Relaxed structures: amorphous SiO2/HfO2 with an oxide layer of 75% P and 25% Tl

Each slab has the added oxide between SiO2 below and HfO2 above. Learned potentials melted, quenched and relaxed it. DFT then relaxed only its middle, for up to 12 steps.

A slab (Hf24O112P6Si24Tl2), relaxed in r2SCAN:
168
Lattice="10.5 0 0 0 10.5 0 0 0 30" pbc="T T F"
O 1.498 8.148 5.163
O 4.139 8.991 5.292
O 9.318 9.075 5.265
O 6.758 9.815 5.532
O 3.448 6.298 5.583
Si 2.994 7.885 5.766
Si 0.307 8.926 5.954
O 0.81 10.486 6.057
Si 5.265 9.789 6.218
Si 8.231 9.89 6.191
O 5.073 0.924 6.393
O 8.931 0.849 6.582
O 4.364 3.748 6.623
O 0.397 2.699 6.835
Si 3.603 5.219 6.843
Si 0.012 1.104 6.945
Si 4.455 2.186 7.23
O 2.082 4.79 7.274
O 2.952 1.601 7.428
O 2.825 8.132 7.373
O 10.45 8.149 7.372
O 5.263 8.869 7.596
O 8.076 9.159 7.624
Si 1.056 3.74 7.944
O 4.382 6.175 7.951
O 8.307 6.559 8.043
Si 4.171 7.804 8.232
Si 9.045 8.014 8.202
O 0.596 0.721 8.444
O 5.297 2.321 8.629
O 6.665 4.502 8.744
Si 2.056 1.378 8.761
O 10.365 4.466 8.75
O 1.794 2.93 9.163
Si 7.539 5.779 9.221
Si 5.829 3.445 9.667
O 4.026 8.164 9.764
O 9.299 8.228 9.791
O 2.752 0.53 9.917
O 6.502 6.782 9.97
Si 10.097 4.672 10.324
O 8.645 5.398 10.355
O 4.519 3.896 10.548
O 6.896 3.101 10.867
O 0.772 5.563 10.955
O 9.959 3.321 11.199
Si 3.791 8.198 11.348
Si 9.176 8.388 11.399
Si 2.828 0.497 11.541
Si 6.503 6.953 11.586
O 2.397 7.481 11.616
O 9.436 9.913 11.814
O 3.701 9.698 11.93
O 3.682 1.762 12.008
Si 4.071 3.321 12.034
O 7.709 7.96 11.957
Si 1.119 6.653 12.106
O 5.082 7.542 12.077
O 1.347 0.418 12.165
O 10.298 7.564 12.204
Si 6.821 3.9 12.305
O 6.677 5.513 12.273
O 2.794 4.135 12.516
Si 10.4 0.184 12.848
Si 9.682 3.098 12.787
O 5.417 3.415 12.983
O 9.628 1.55 13.132
O 8.173 3.634 13.146
O 1.478 6.042 13.544
O 0.352 3.76 13.65
Si 1.812 4.471 13.792
O 10.452 9.926 14.302
Tl 5.736 9.532 14.763
O 1.873 0.827 15.111
O 2.615 4.044 15.079
P 0.754 10.487 15.564
Tl 6.964 4.74 15.747
O 6.755 7.576 16.052
O 0.237 5.85 16.187
O 10.089 0.95 16.312
O 0.951 9.3 16.47
O 4.291 1.767 16.655
O 4.413 5.135 16.808
Hf 2.974 3.411 16.919
O 1.114 2.761 17.024
O 9.084 3.247 16.977
P 10.207 2.252 17.194
P 7.677 7.787 17.2
O 8.592 8.99 17.226
O 5.095 9.886 17.206
O 8.598 6.481 17.275
O 3.055 7.394 17.253
P 10.195 6.232 17.476
P 4.166 0.552 17.566
O 2.696 0.178 17.736
P 3.464 6.001 17.671
O 2.235 5.118 17.858
O 0.189 7.473 18.275
Hf 1.884 8.874 18.374
O 6.953 7.821 18.608
O 10.018 1.951 18.703
O 10.196 5.215 18.699
O 3.792 3.182 18.894
O 4.619 0.798 19.046
O 7.03 2.711 19.047
O 7.198 5.167 19.118
O 4.222 6.028 19.055
O 0.371 10.063 19.175
O 7.351 10.432 19.18
Hf 8.753 3.752 19.305
Hf 9.051 9.326 19.313
O 3.674 8.732 19.418
Hf 5.572 9.353 19.43
Hf 5.467 4.004 19.555
O 1.673 7.814 20.267
O 9.01 7.679 20.423
O 1.736 2.6 20.504
Hf 0.313 6.349 20.537
Hf 0.355 1.206 20.588
Hf 7.175 1.374 20.633
Hf 3.494 1.713 20.634
Hf 7.226 6.553 20.583
Hf 3.576 7.049 20.704
O 8.955 2.512 20.828
O 5.619 7.814 20.778
O 5.394 2.595 20.972
O 9.016 5.193 21.013
O 9.036 10.477 21.046
O 2.123 0.176 21.068
O 5.536 5.293 21.113
O 2.059 5.494 21.066
O 5.615 10.475 21.119
O 0.275 1.216 22.713
O 3.76 1.209 22.707
O 7.28 1.211 22.712
O 0.276 6.466 22.707
O 3.776 6.462 22.711
O 7.258 6.465 22.712
O 0.27 3.943 22.91
O 3.769 3.933 22.894
O 7.264 3.938 22.9
O 0.275 9.189 22.9
O 3.773 9.185 22.902
O 7.276 9.189 22.91
Hf 2.023 5.056 23.191
Hf 5.515 5.058 23.195
Hf 9.017 5.054 23.193
Hf 2.023 10.306 23.193
Hf 5.523 10.3 23.191
Hf 9.026 10.307 23.199
Hf 0.271 2.47 24.296
Hf 3.767 2.469 24.288
Hf 7.267 2.472 24.291
Hf 0.275 7.722 24.29
Hf 3.772 7.718 24.294
Hf 7.271 7.718 24.296
O 2.019 1.178 24.668
O 5.517 1.178 24.655
O 9.025 1.18 24.67
O 2.024 3.62 24.719
O 5.514 3.619 24.719
O 9.013 3.619 24.718
O 2.024 6.429 24.662
O 5.517 6.426 24.673
O 9.02 6.428 24.659
O 2.022 8.87 24.72
O 5.521 8.868 24.722
O 9.027 8.868 24.722

A slab (Hf24O112P6Si24Tl2), relaxed in r2SCAN:
168
Lattice="10.5 0 0 0 10.5 0 0 0 30" pbc="T T F"
O 9.98 6.447 5.207
O 8.835 9.25 5.228
O 8.344 1.584 5.635
O 1.002 4.284 5.553
Si 9.176 7.733 5.846
O 8.813 4.104 5.949
O 4.013 0.08 6.009
O 3.7 4.014 5.971
Si 10.143 5.045 6.048
O 7.734 7.048 6.038
O 5.351 8.254 6.002
O 2.123 1.965 6.074
Si 8.335 0.041 6.157
O 6.27 3.27 6.219
Si 2.203 3.553 6.379
O 1.362 9.98 6.433
Si 7.845 2.907 6.47
O 6.756 10.362 6.496
O 5.545 5.747 6.589
Si 5.262 9.753 6.625
Si 2.582 0.539 6.661
Si 6.294 7.138 6.719
Si 5.084 4.227 6.787
O 10.095 8.07 7.142
O 9.394 0.018 7.412
Si 0.196 9.522 7.498
O 10.331 5.324 7.65
O 1.98 3.914 7.967
O 7.871 2.614 8.085
O 4.989 9.603 8.212
O 2.798 0.661 8.261
O 6.611 7.559 8.266
O 4.756 4.007 8.357
Si 0.583 4.335 8.697
O 10.26 2.956 8.869
O 0.914 9.46 8.947
Si 5.866 8.623 9.213
Si 8.705 2.949 9.422
Si 1.902 0.143 9.588
Si 4.542 3.688 9.868
O 3.897 2.229 10.008
O 7.164 9.16 10.014
O 1.003 4.983 10.117
O 8.675 4.383 10.209
O 4.88 7.898 10.297
O 8.06 1.875 10.451
O 3.534 4.764 10.46
O 0.975 1.089 10.59
O 3.161 10.299 10.61
O 5.934 3.766 10.704
O 5.768 0.607 10.784
Si 4.214 0.973 10.942
Si 2.127 4.626 11.231
Si 7.134 1.128 11.51
Si 7.617 8.97 11.563
O 8.812 7.967 11.731
Si 9.166 4.396 11.804
O 1.473 7.771 11.792
O 1.907 3.171 11.888
Si 5.158 7.526 11.852
Si 0.741 2.021 11.953
O 9.877 2.912 11.978
O 5.698 6.035 12.038
Si 6.186 4.527 12.121
O 8.022 10.434 12.102
O 10.105 5.563 12.298
O 6.287 8.523 12.418
O 4.091 1.506 12.493
O 2.486 5.596 12.487
O 7.711 4.391 12.591
P 2.379 7.11 12.828
O 3.816 7.7 12.765
O 6.545 1.835 12.892
Hf 10.245 7.571 12.997
O 5.128 3.778 13.164
O 0.81 1.201 13.339
P 5.121 2.23 13.426
O 10.419 9.326 13.957
O 1.691 7.202 14.154
O 9.206 6.665 14.488
Si 0.648 0.109 14.604
O 4.726 1.933 14.803
O 2.182 10.406 15.162
Tl 2.408 2.83 15.442
O 7.238 1.887 15.682
O 10.395 0.691 15.936
P 9.387 6.094 15.858
O 3.909 8.205 15.917
O 0.25 5.301 15.983
O 8.299 5.051 16.088
Tl 6.712 7.862 16.098
O 5.533 10.457 16.238
O 2.647 5.332 16.492
P 6.729 0.798 16.647
O 5.512 4.223 16.569
Hf 3.542 10.211 16.577
O 9.396 7.201 16.863
O 7.846 10.31 16.927
Hf 7.464 3.477 16.976
P 1.294 5.255 17.207
Hf 3.347 7.132 17.341
Hf 9.617 0.555 17.803
O 3.287 1.282 17.762
O 6.396 1.691 17.894
O 1.05 3.975 17.945
O 8.96 2.618 17.957
P 5.206 4.638 18.021
O 4.964 6.18 18.046
O 1.269 6.593 17.984
O 3.277 8.959 18.233
O 3.984 3.97 18.608
O 7.558 7.775 18.596
O 10.391 9.279 18.598
O 6.548 4.233 18.724
Hf 9.468 7.267 18.956
O 0.211 1.298 19.287
O 9.682 5.348 19.353
O 8.133 0.187 19.552
Hf 3.331 2.248 19.598
Hf 10.323 3.458 19.746
O 5.55 10.473 19.872
Hf 6.941 1.764 19.958
Hf 7.052 8.986 20.09
O 2.497 0.443 20.241
Hf 3.794 9.352 20.194
Hf 0.646 10.037 20.328
O 5.136 2.441 20.538
O 1.733 3.063 20.472
O 8.653 2.711 20.603
O 5.282 8.033 20.592
O 1.867 8.442 20.559
O 8.939 8.203 20.656
O 0.055 4.124 22.234
O 3.553 4.122 22.238
O 7.058 4.127 22.24
O 0.059 9.373 22.247
O 3.568 9.376 22.245
O 7.064 9.378 22.25
O 0.06 1.599 22.429
O 3.559 1.6 22.435
O 7.06 1.603 22.441
O 0.06 6.852 22.433
O 3.559 6.853 22.433
O 7.059 6.854 22.44
Hf 1.809 2.718 22.719
Hf 5.309 2.718 22.726
Hf 8.811 2.719 22.723
Hf 1.81 7.969 22.727
Hf 5.311 7.97 22.732
Hf 8.811 7.972 22.733
Hf 0.062 0.136 23.825
Hf 3.561 0.134 23.827
Hf 7.061 0.136 23.831
Hf 0.057 5.382 23.817
Hf 3.556 5.383 23.819
Hf 7.058 5.383 23.824
O 1.806 4.093 24.188
O 5.307 4.093 24.193
O 8.809 4.094 24.191
O 1.808 6.532 24.248
O 1.813 9.344 24.196
O 5.311 9.346 24.201
O 8.811 9.345 24.204
O 1.808 1.286 24.25
O 5.308 1.286 24.255
O 8.815 1.287 24.252
O 5.305 6.532 24.255
O 8.81 6.533 24.253

A slab (Hf24O112P6Si24Tl2), relaxed in r2SCAN:
168
Lattice="10.5 0 0 0 10.5 0 0 0 30" pbc="T T F"
O 6.786 10.088 5.241
O 9.535 0.22 5.446
O 4.285 0.281 5.434
O 1.712 0.873 5.369
O 4.627 8.132 5.5
O 4.343 5.45 5.747
O 7.779 2.079 5.8
O 3.583 2.873 5.793
O 2.183 6.984 5.815
Si 5.308 9.598 5.851
Si 8.001 0.454 5.979
Si 3.167 1.306 6.002
O 9.868 6.897 6.125
Si 0.483 0.132 6.181
Si 3.774 6.914 6.212
O 8.024 4.979 6.392
O 0.832 9.074 6.454
Si 4.42 4.039 6.575
Si 0.841 7.464 6.603
Si 7.532 3.424 6.724
O 5.934 3.531 6.782
Si 8.569 6.41 7.014
O 7.524 7.674 7.256
O 5.565 9.463 7.448
O 7.997 10.326 7.508
O 0.487 0.898 7.627
O 3.092 1.121 7.607
O 3.866 6.94 7.856
Si 7.041 9.083 8.01
O 8.294 2.97 8.075
O 3.903 4.361 8.09
O 1.005 6.893 8.127
O 9.058 6.115 8.525
Si 1.804 0.98 8.572
Si 3.947 5.738 8.963
Si 10.37 6.731 9.274
O 2.03 10.112 9.383
O 1.722 2.209 9.611
O 6.894 8.953 9.617
Si 8.301 2.649 9.669
O 5.406 5.793 9.695
O 10.235 8.212 9.949
O 9.377 1.472 10.003
O 2.854 5.691 10.139
O 4.441 9.734 10.388
O 6.937 2.154 10.499
O 8.688 3.988 10.498
O 0.254 5.763 10.497
Si 5.828 9.054 10.839
Si 2.888 9.939 10.752
Si 1.957 2.163 11.223
Si 5.666 6.114 11.275
Si 0.4 8.677 11.37
O 2.049 8.731 11.446
Si 9.806 1.124 11.543
O 5.379 7.669 11.491
O 2.77 0.817 11.59
O 2.843 3.422 11.64
Si 2.99 5.018 11.621
O 7.225 5.895 11.604
O 10.296 10.111 11.722
Si 8.229 4.671 11.903
O 0.513 2.129 11.952
Si 7.135 2.121 12.141
O 4.512 5.304 12.105
Si 0.29 5.981 12.115
O 6.587 9.841 12.055
O 8.521 1.358 12.484
O 0.013 7.539 12.454
O 1.808 5.602 12.57
O 7.304 3.619 12.723
O 9.584 5.078 12.692
O 5.897 1.465 12.975
P 5.89 10.418 13.368
O 4.515 9.909 13.547
O 5.602 6.304 14.349
O 6.841 10.238 14.531
Tl 3.366 7.86 14.643
O 8.188 6.452 14.692
Tl 4.27 3.701 14.9
O 1.746 3.288 15.046
P 6.764 6.484 15.251
O 9.718 3.566 15.458
O 0.02 6.914 15.619
O 9.115 9.088 15.848
P 0.648 3.292 16.038
O 6.581 7.754 16.144
O 7.006 5.247 16.249
Hf 9.19 5.358 16.281
P 10.033 8.05 16.512
Hf 7.255 9.58 16.473
O 6.106 0.777 17.034
O 0.64 2.041 16.955
O 0.688 4.568 17.006
O 0.677 8.777 17.193
O 4.649 5.708 17.294
O 4.052 8.25 17.301
O 5.229 3.117 17.385
O 9.174 7.216 17.562
P 3.893 6.888 17.898
P 5.915 1.902 18.024
O 2.334 6.589 17.961
Hf 6.445 4.748 18.201
O 8.602 4.741 18.217
O 7.877 9.796 18.306
O 7.24 2.607 18.504
O 2.684 3.17 18.568
O 2.22 10.276 18.739
Hf 1.302 1.599 18.818
Hf 1.513 4.855 18.942
O 6.866 6.597 19.024
Hf 1.33 8.274 19.079
O 5.03 1.457 19.246
O 4.189 6.835 19.407
O 10.024 1.038 19.464
O 0.269 3.408 19.604
O 0.378 6.372 19.583
Hf 8.883 6.74 19.754
O 5.5 4.413 19.936
O 10.085 8.683 19.855
Hf 8.84 3.116 19.982
Hf 8.68 10.173 20.037
O 5.355 9.13 20.119
Hf 3.744 10.217 20.135
Hf 3.94 3.279 20.185
Hf 5.729 7.291 20.502
O 2.728 1.512 20.632
O 2.668 4.783 20.611
O 2.575 8.629 20.634
O 7.862 1.463 20.713
O 8.227 4.951 20.674
O 7.734 8.251 20.699
O 3.957 3.22 22.29
O 9.208 3.216 22.286
O 3.958 6.718 22.288
O 9.207 6.714 22.287
O 3.957 10.217 22.289
O 9.206 10.214 22.287
O 1.429 3.216 22.485
O 6.679 3.215 22.484
O 1.429 6.717 22.484
O 6.678 6.715 22.482
O 1.429 10.217 22.484
O 6.678 10.215 22.482
Hf 2.541 1.467 22.773
Hf 7.791 1.465 22.769
Hf 2.542 4.968 22.773
Hf 7.792 4.965 22.769
Hf 2.543 8.467 22.772
Hf 7.791 8.466 22.769
Hf 5.206 3.215 23.874
Hf 10.454 3.215 23.873
Hf 5.205 6.715 23.873
Hf 10.454 6.714 23.872
Hf 5.205 10.214 23.874
Hf 10.455 10.214 23.873
O 3.908 1.468 24.247
O 9.157 1.468 24.244
O 3.908 4.972 24.248
O 9.158 4.967 24.245
O 3.908 8.468 24.248
O 9.157 8.466 24.244
O 1.1 1.465 24.297
O 6.35 1.465 24.295
O 1.098 4.965 24.295
O 6.35 4.964 24.295
O 1.1 8.466 24.297
O 6.351 8.464 24.293

A slab (Hf24O112P6Si24Tl2), relaxed in r2SCAN:
168
Lattice="10.5 0 0 0 10.5 0 0 0 30" pbc="T T F"
O 10.209 9.089 5.284
O 5.078 9.391 5.349
O 7.659 10.104 5.274
O 9.969 1.146 5.371
O 5.818 1.536 5.389
O 4.571 6.675 5.465
O 2.568 8.235 5.484
O 1.618 2.688 5.634
Si 6.171 0 5.85
O 4.926 4.071 5.836
Si 9.177 10.267 5.804
O 2.42 5.132 5.875
Si 4.148 8.184 5.938
O 7.561 3.459 6.023
Si 1.2 8.951 5.998
O 1.77 10.483 6.01
Si 0.911 1.338 6.14
Si 6.017 2.934 6.228
Si 4.015 5.354 6.253
Si 1.333 4.062 6.469
O 10.188 4.301 6.476
Si 8.727 3.839 7.113
O 0.701 8.116 7.302
O 9.097 10.41 7.444
O 6.209 0.022 7.48
O 4.386 8.223 7.561
O 0.667 1.459 7.74
O 5.759 2.565 7.799
O 4.184 5.686 7.862
O 1.819 3.884 7.99
O 8.077 5.046 7.974
O 8.884 2.545 8.086
Si 9.695 1.157 8.33
Si 5.887 1.155 8.59
Si 4.749 7.035 8.621
O 6.361 6.863 8.831
Si 0.97 7.788 8.837
O 1.233 6.183 9.014
Si 7.322 5.627 9.262
O 4.514 0.771 9.355
Si 1.655 4.675 9.362
O 2.212 8.62 9.41
O 7.012 1.285 9.748
O 10.217 8.163 9.838
O 9.806 0.771 9.87
O 6.338 4.617 10.091
O 4.17 7.354 10.108
O 0.511 3.891 10.226
O 3.018 4.52 10.23
O 8.546 5.948 10.275
Si 4.144 0.684 10.928
Si 2.989 8.265 10.898
O 3.394 2.063 11.337
O 3.336 9.86 11.277
Si 6.939 1.379 11.368
Si 0.051 8.229 11.437
Si 9.757 0.676 11.468
Si 3.297 3.675 11.58
Si 6.281 4.329 11.69
O 1.576 7.732 11.653
O 5.552 0.646 11.802
Si 0.41 3.579 11.813
O 6.973 2.885 11.925
Si 8.8 5.812 11.864
O 8.209 0.597 11.97
O 10.415 9.78 11.963
O 10.457 2.026 12.072
O 4.723 4.219 12.168
O 9.477 7.256 12.251
Tl 6.546 8.379 12.314
O 9.792 4.622 12.364
O 7.272 5.441 12.425
O 3.918 7.657 12.399
O 1.907 3.807 12.466
P 3.859 7.436 13.92
Tl 2.027 0.714 14.017
O 3.728 5.931 14.222
O 5.269 7.904 14.403
O 2.777 8.228 14.661
O 8.281 1.042 15.361
O 7.229 9.169 15.399
O 3.266 2.787 15.453
O 6.705 5.779 15.54
Hf 3.559 4.696 15.852
O 1.522 5.097 15.923
O 5.554 3.602 15.997
O 0.561 1.296 16.101
O 3.555 10.449 16.148
P 7.449 10.491 16.105
O 8.075 3.823 16.34
Hf 6.19 7.618 16.334
O 6.107 0.654 16.437
P 6.713 4.526 16.442
Hf 4.351 1.67 16.677
O 4.318 7.235 16.708
Hf 2.941 8.672 16.799
O 9.898 5.915 16.91
Hf 8.957 2.091 17.034
P 0.976 5.859 17.11
O 1.429 7.315 17.119
O 8.33 10.248 17.384
P 1.027 0.964 17.503
O 7.999 7.331 17.536
O 1.152 9.942 17.705
O 3.565 4.825 17.773
O 6.308 5.055 17.826
O 2.421 1.582 17.897
P 9.086 6.441 18.175
O 6.05 8.767 18.187
O 7.617 2.036 18.341
O 10.488 1.676 18.353
O 1.135 5.223 18.471
O 4.761 2.22 18.607
O 3.262 8.772 18.804
O 8.571 5.299 18.99
O 9.902 7.448 18.979
Hf 8.215 9.016 19.15
Hf 2.916 5.419 19.57
Hf 1.073 8.874 19.735
Hf 6.346 1.687 19.792
Hf 6.548 5.483 19.794
O 4.72 6.48 19.784
Hf 4.996 8.703 19.848
O 9.841 9.79 19.772
Hf 3.164 1.613 19.856
O 4.668 0.258 20.129
O 7.22 10.391 20.25
O 1.987 0.089 20.324
O 2.716 3.548 20.301
O 1.978 7.085 20.317
O 7.242 7.357 20.252
O 6.855 3.577 20.356
O 0.694 1.814 21.945
O 5.944 1.816 21.949
O 0.699 5.317 21.947
O 5.947 5.314 21.948
O 0.697 8.818 21.948
O 5.947 8.817 21.949
O 3.222 1.816 22.147
O 8.473 1.815 22.144
O 3.226 5.314 22.145
O 8.475 5.315 22.142
O 3.225 8.816 22.145
O 8.474 8.815 22.151
Hf 2.111 0.064 22.43
Hf 7.362 0.065 22.434
Hf 2.112 3.565 22.431
Hf 7.361 3.565 22.431
Hf 2.114 7.065 22.431
Hf 7.363 7.065 22.433
Hf 4.697 1.815 23.536
Hf 9.948 1.814 23.532
Hf 4.699 5.313 23.535
Hf 9.948 5.314 23.532
Hf 4.699 8.815 23.534
Hf 9.951 8.814 23.536
O 0.747 0.066 23.904
O 5.995 0.067 23.907
O 0.744 3.564 23.902
O 5.995 3.564 23.905
O 0.746 7.066 23.903
O 5.996 7.063 23.905
O 3.554 0.065 23.958
O 8.805 0.067 23.96
O 3.552 3.566 23.96
O 8.803 3.565 23.955
O 3.555 7.066 23.957
O 8.805 7.062 23.959

A slab (Hf24O112P6Si24Tl2), relaxed in r2SCAN:
168
Lattice="10.5 0 0 0 10.5 0 0 0 31" pbc="T T F"
O 7.376 3.233 5.442
O 6.539 0.26 5.85
Si 7.037 1.801 6.227
O 9.09 5.178 6.342
O 6.461 5.6 6.396
Si 7.638 4.477 6.483
O 8.537 1.467 6.755
O 10.352 9.984 6.811
O 4.227 7.091 6.856
O 6.605 8.215 6.914
O 0.634 2.072 7.035
O 5.668 2.308 6.967
O 10.481 7.232 7.07
Si 6.073 9.755 7.066
Si 5.798 6.813 7.225
O 4.453 9.65 7.203
Si 9.944 0.983 7.341
O 2.06 8.692 7.337
O 3.15 3.108 7.432
O 0.946 4.693 7.444
Si 10.15 5.696 7.467
Si 0.469 8.68 7.587
Si 3.575 8.362 7.673
Si 1.544 3.213 7.773
O 7.687 3.846 7.981
Si 4.573 2.698 8.093
O 6.627 10.364 8.482
O 5.784 6.479 8.832
O 9.738 0.863 8.942
O 4.537 1.378 9.049
O 5.279 3.87 9.007
O 9.519 5.755 8.961
O 0.088 8.867 9.169
O 3.736 7.984 9.262
O 1.504 2.949 9.361
Si 6.876 3.673 9.365
Si 5.978 0.838 9.614
O 6.979 2.118 9.838
Si 0.086 10.313 9.891
O 1.602 0.399 9.997
Si 4.974 7.231 9.988
O 7.57 4.715 10.412
O 6.06 8.32 10.429
Si 8.911 5.662 10.455
Si 1.709 1.921 10.568
O 5.721 0.244 11.103
O 8.626 7.129 11.131
O 4.528 6.429 11.335
O 3.036 2.215 11.414
O 10.033 5.006 11.404
O 10.062 10.015 11.385
O 0.412 2.077 11.562
Si 5.931 9.277 11.706
O 1.915 4.337 12.386
Si 8.346 7.867 12.548
O 7.346 9.143 12.453
Si 0.393 4.747 12.72
O 4.754 8.67 12.653
Si 2.893 3.064 12.827
Si 4.358 7.087 12.826
Si 10.323 9.89 12.971
Si 0.327 2.112 13.191
O 2.802 6.971 13.251
O 9.554 8.547 13.387
O 4.261 3.393 13.483
O 7.745 6.736 13.526
O 1.355 9.611 13.491
O 10.153 3.548 13.578
O 0.51 6.128 13.606
O 9.928 0.832 13.654
O 1.85 2.115 13.742
O 5.245 6.413 14.005
P 1.858 6.428 14.386
Si 6.655 6.765 14.702
Tl 5.119 1.784 14.825
P 1.78 9.313 14.994
O 2.314 5.335 15.222
O 1.506 7.733 15.191
O 3.166 9.702 15.232
O 6.446 8.321 15.294
O 7.266 5.902 15.921
O 0.669 9.829 15.916
Tl 8.263 2.461 16.159
O 8.041 9.793 16.516
O 5.106 3.612 16.65
P 6.757 9.018 16.641
O 5.553 9.967 16.977
O 9.899 1.349 17.54
O 4.032 5.773 17.626
Hf 9.966 9.847 17.57
P 4.897 4.525 17.789
Hf 7.729 6.273 17.8
O 6.714 7.985 17.763
O 3.745 8.38 17.889
O 9.356 7.59 18.026
O 3.591 0.439 18.101
P 4.434 9.688 18.123
O 6.284 4.967 18.452
O 0.891 10.367 19.03
O 4.257 3.831 19.071
O 8.898 5.242 19.108
O 1.44 7.934 19.104
Hf 3.115 6.798 19.219
O 8.779 10.256 19.18
O 1.519 5.395 19.323
O 5.701 1.649 19.375
O 1.673 2.469 19.463
O 5.208 9.604 19.456
Hf 10.278 1.551 19.55
Hf 10.434 6.696 19.568
Hf 3.527 1.765 19.747
O 8.19 2.345 19.652
O 5.013 6.702 20.073
P 6.856 1.863 20.299
Hf 1.503 9.426 20.722
O 10.26 3.146 20.913
Hf 1.657 4.064 20.873
Hf 8.539 4.285 20.883
Hf 5.053 4.709 20.863
O 3.133 8.238 20.89
O 10.224 8.245 20.918
Hf 8.616 9.437 20.928
O 3.029 0.421 21.131
O 7.105 8.243 21.078
Hf 5.164 8.435 21.075
O 7.084 0.637 21.225
O 3.495 3.118 21.246
O 6.579 3.106 21.181
O 10.303 0.384 21.317
O 3.189 5.596 21.281
O 10.203 5.611 21.327
O 6.899 5.518 21.375
O 1.552 4.476 22.965
O 5.046 4.477 22.964
O 8.549 4.481 22.959
O 1.546 9.727 22.962
O 5.055 9.729 22.96
O 8.545 9.729 22.962
O 8.549 1.757 23.146
O 1.548 1.752 23.162
O 5.051 1.752 23.155
O 1.551 7.002 23.157
O 5.049 7.004 23.153
O 8.548 7.005 23.155
Hf 3.298 0.64 23.445
Hf 6.801 0.637 23.444
Hf 10.296 0.639 23.446
Hf 3.299 5.887 23.45
Hf 6.798 5.889 23.445
Hf 10.298 5.891 23.445
Hf 1.549 3.225 24.549
Hf 5.051 3.222 24.547
Hf 8.549 3.224 24.541
Hf 1.549 8.473 24.545
Hf 5.05 8.473 24.545
Hf 8.548 8.474 24.546
O 3.298 4.515 24.923
O 6.797 4.514 24.915
O 10.297 4.517 24.916
O 3.299 9.767 24.914
O 6.798 9.766 24.92
O 10.294 9.767 24.917
O 3.3 2.074 24.973
O 6.803 2.072 24.97
O 10.294 2.076 24.972
O 3.3 7.326 24.973
O 6.797 7.323 24.972
O 10.299 7.325 24.971
